Relaxed structures from a DFT study of an O vacancy in a stack of amorphous ZrO2 between TiN(001) electrodes with 5.2 more O per nm²

They can include metastable forms and reference structures, such as a clean host or a free molecule. Learned potentials proposed many of the starting structures, and made any amorphous part.

A periodic cell (N65O115Ti65Zr52), relaxed in r2SCAN:
297
Lattice="10.79 0 0 0 10.79 0 -0.3467 -0.4592 28.3002" pbc="T T T"
Ti 3.353 3.282 0.011
Ti 5.067 5.768 0.031
N 10.404 0.355 0.061
N 7.943 2.018 0.09
N 1.301 2.868 0.133
N 5.463 3.685 0.127
N 9.604 4.515 0.137
N 2.954 5.368 0.083
N 7.117 6.165 0.135
Ti 2.535 7.411 0.072
Ti 6.687 8.226 0.057
N 8.775 8.65 0.142
N 2.095 9.479 0.089
Ti 4.156 9.887 0.063
N 6.25 10.318 0.078
N 3.766 1.223 0.15
N 0.464 7 0.181
N 4.582 7.829 0.215
N 1.695 0.786 2.147
N 5.858 1.617 2.143
N 10.005 2.442 2.13
N 0.04 9.086 2.143
N 8.345 10.745 2.136
Ti 10.397 0.371 2.187
Ti 3.771 1.216 2.209
Ti 7.946 2.035 2.185
Ti 1.271 2.867 2.218
N 3.364 3.285 2.154
Ti 5.469 3.688 2.217
N 7.523 4.1 2.167
Ti 9.586 4.512 2.195
N 0.873 4.934 2.159
Ti 2.936 5.347 2.225
N 5.029 5.761 2.177
Ti 7.131 6.16 2.234
N 9.174 6.589 2.173
Ti 0.433 6.991 2.216
N 2.525 7.423 2.172
Ti 4.611 7.837 2.236
N 6.689 8.253 2.174
Ti 8.772 8.676 2.209
Ti 2.096 9.501 2.227
N 4.186 9.919 2.171
Ti 6.282 10.342 2.202
Ti 8.343 -0.042 4.3
N 10.417 0.376 4.293
Ti 1.696 0.788 4.303
N 3.777 1.206 4.322
Ti 5.859 1.624 4.282
N 7.929 2.034 4.291
Ti 9.998 2.445 4.286
N 1.286 2.869 4.321
Ti 3.366 3.284 4.301
N 5.441 3.696 4.309
Ti 7.516 4.108 4.324
N 9.588 4.525 4.307
Ti 0.87 4.944 4.324
N 2.944 5.356 4.32
Ti 5.026 5.77 4.303
N 7.102 6.185 4.328
Ti 9.172 6.604 4.303
N 0.453 7.017 4.328
Ti 2.526 7.436 4.312
N 4.609 7.848 4.333
Ti 6.689 8.259 4.277
N 8.755 8.674 4.311
Ti 0.039 9.091 4.318
N 2.117 9.509 4.336
Ti 4.193 9.924 4.272
N 6.269 10.336 4.304
N 8.335 -0.031 6.425
Ti 10.421 0.398 6.403
Ti 3.791 1.188 6.445
N 5.852 1.631 6.435
Ti 7.932 2.036 6.385
N 10.003 2.454 6.426
Ti 1.278 2.881 6.41
Ti 5.423 3.695 6.395
N 7.509 4.108 6.449
Ti 9.596 4.533 6.43
Ti 2.936 5.383 6.415
N 5.024 5.775 6.444
Ti 7.12 6.197 6.428
Ti 0.405 7.007 6.435
Ti 4.649 7.874 6.447
Ti 8.713 8.668 6.415
Ti 2.172 9.516 6.434
N 4.195 9.924 6.431
Ti 6.229 10.332 6.42
N 1.707 0.797 6.457
N 3.355 3.289 6.462
N 0.872 4.95 6.472
N 9.16 6.609 6.452
N 2.527 7.446 6.473
N 6.685 8.264 6.452
N 0.044 9.099 6.45
N 10.392 0.408 8.425
N 9.589 4.504 8.436
N 4.618 7.834 8.437
N 8.757 8.727 8.445
N 6.253 10.381 8.439
N 3.807 1.225 8.478
N 7.936 2.039 8.471
N 5.417 3.711 8.463
N 2.949 5.386 8.492
N 7.104 6.139 8.499
N 0.404 7.025 8.526
Ti 8.326 0.014 8.648
N 1.268 2.873 8.578
Ti 7.541 4.062 8.632
Ti -0.023 9.095 8.624
N 2.164 9.538 8.611
Ti 1.698 0.801 8.67
Ti 3.384 3.311 8.702
Ti 0.839 4.992 8.721
Ti 5.012 5.752 8.728
Ti 2.559 7.439 8.681
Ti 5.81 1.688 8.768
Ti 9.994 2.456 8.811
Ti 9.061 6.649 9.002
Ti 6.715 8.264 9.037
Ti 4.409 9.874 9.094
O 7.78 7.615 10.444
O 5.62 8.963 10.431
O 8.128 0.056 10.469
O 1.509 0.814 10.493
O 7.612 3.875 10.496
O 5.126 5.829 10.544
O 2.673 7.645 10.53
O 0.011 9.242 10.457
O 5.893 1.896 10.587
O 10.008 2.49 10.645
O 3.282 3.227 10.566
O 0.941 4.848 10.563
O 9.311 5.87 10.643
O 3.854 10.48 10.837
Zr 2.014 9.586 11.147
Zr 1.327 2.864 11.299
Zr 7.258 5.665 11.523
Zr 7.886 1.974 11.611
Zr 9.122 9.454 11.858
Zr 3.883 6.675 12.097
Zr 4.612 2.756 12.241
Zr 10.588 5.732 12.229
Zr 5.405 9.894 12.317
O 9.228 0.564 12.533
O 10.098 7.72 12.458
O 7.287 9.054 12.526
O 6.174 4.062 12.601
O 2.559 1.957 12.692
O 3.718 8.652 12.708
O 5.961 6.711 12.792
O 6.132 1.002 12.855
O 3.646 4.69 12.911
O 1.763 6.702 12.857
O 1.059 9.941 12.867
O 0.839 4.063 12.979
O 8.68 5.271 13.022
O 8.327 2.618 13.511
O 3.991 0.008 13.935
Zr 2.026 0.643 14.181
Zr 0.362 8.283 14.166
O 9.227 9.311 14.157
O 4.679 2.789 14.275
Zr 2.059 5.263 14.34
O 3.92 6.624 14.278
Zr 5.326 4.998 14.416
Zr 7.372 8.042 14.437
O 5.773 9.178 14.414
Zr 9.091 0.902 14.534
O 0.079 6.163 14.486
O 0.248 1.503 14.597
Zr 8.356 4.251 14.913
O 7.06 6.075 14.941
Zr 3.812 8.721 14.947
Zr 5.387 1.053 15.114
O 1.932 9.458 15.153
O 7.329 0.767 15.703
O 6.613 3.797 15.777
O 2.397 1.533 15.979
O 9.231 2.64 15.961
O 1.006 4.223 16.026
O 2.113 6.675 15.976
O -0.162 8.138 16.093
O 4.285 4.93 16.293
O 9.767 0.101 16.432
O 4.51 10.297 16.448
O 9.113 5.469 16.463
Zr 0.494 2.338 16.587
O 4.564 7.745 16.59
O 7.322 8.208 16.558
Zr 0.232 6.157 16.721
O 4.824 2.006 16.818
Zr 8.366 1.07 17.601
Zr 5.469 3.72 17.637
Zr 3.4 6.368 17.578
Zr 0.046 9.501 17.615
O 1.095 0.502 17.832
Zr 8.064 6.643 17.804
Zr 5.618 9.061 17.804
Zr 3.249 1.046 17.905
O 9.961 7.499 18.271
O 6.882 -0.104 18.429
O 9.949 2.275 18.369
O 7.215 2.686 18.404
O 1.439 5.976 18.444
O 1.878 2.728 18.561
O 6.65 5.393 18.598
O 1.701 8.791 18.657
O 4.075 4.876 18.81
O 4.384 10.325 19
O 9.566 10.383 18.983
O 4.426 7.665 19.072
O 4.417 2.299 19.177
O 9.297 5.331 19.184
O 7.159 7.999 19.173
Zr 0.418 1.397 19.719
Zr 8.143 3.844 19.907
O 2.326 0.496 19.976
Zr 0.088 6.638 19.989
Zr 5.901 0.96 20.095
Zr 2.959 3.746 20.09
Zr 2.965 9.187 20.143
Zr 8.223 9.454 20.441
Zr 5.843 6.734 20.484
O 7.995 0.798 20.678
O 9.955 8.285 20.792
O 6.401 2.826 20.876
O 6.279 9.847 20.938
O 9.573 2.98 21.103
O 1.346 2.683 21.161
O 1.815 5.183 21.21
O 7.261 5.184 21.244
O 1.591 7.695 21.15
O 4.582 5.44 21.514
O 0.117 0.424 21.589
O 4.241 8 21.599
O 4.548 0.53 21.66
O 3.773 2.973 21.741
O 10.026 5.714 21.663
O 7.088 7.668 21.773
Zr 2.621 1.168 22.018
O 2.357 9.896 22.063
Zr 9.028 1.276 22.369
Zr 5.689 3.824 22.444
Zr 0.282 4.18 22.396
Zr 0.425 9.064 22.374
O 8.955 9.853 22.444
Zr 2.872 6.514 22.492
Zr 5.21 9.572 22.68
Zr 8.272 6.345 22.831
O 7.646 2.657 23.243
O 10.428 2.613 23.6
O 9.972 7.658 23.634
O 6.72 5.213 23.747
O 1.869 7.944 23.824
O 1.399 5.258 23.881
O 6.78 10.02 23.95
O 2.124 1.613 23.975
O 4.93 2.94 24.116
O 9.495 4.96 24.078
O 3.909 5.747 24.1
O 4.269 -0.132 24.247
O 4.955 8.2 24.261
O 0.381 10.004 24.273
O 9.112 0.713 24.399
O 7.622 7.518 24.417
Zr 8.689 9.332 24.442
Zr 0.296 1.15 24.948
Zr 8.601 3.252 24.85
Zr 5.737 6.527 24.971
Zr 3.963 1.678 25.116
Zr -0.121 6.389 25.256
Zr 1.843 8.97 25.583
Zr 2.751 5.018 25.665
Zr 5.679 9.729 25.724
O 9.865 2.215 26.312
O 7.289 3.634 26.31
O 0.681 4.69 26.341
O 2.044 6.913 26.301
O -0.122 8.379 26.263
O 7.838 9.976 26.317
O 1.497 0.22 26.376
O 5.407 0.942 26.4
O 2.98 3.044 26.352
O 9.064 6.117 26.411
O 4.643 5.432 26.453
O 6.14 7.829 26.528
O 3.71 9.339 26.47
Ti 7.175 3.641 28.093
Ti 8.021 10.253 28.12
Ti 9.665 2 28.19
Ti 0.513 4.471 28.185
Ti 8.823 6.127 28.183
Ti -0.315 8.593 28.217
Ti 1.365 0.343 28.289
Ti 5.517 1.175 28.289
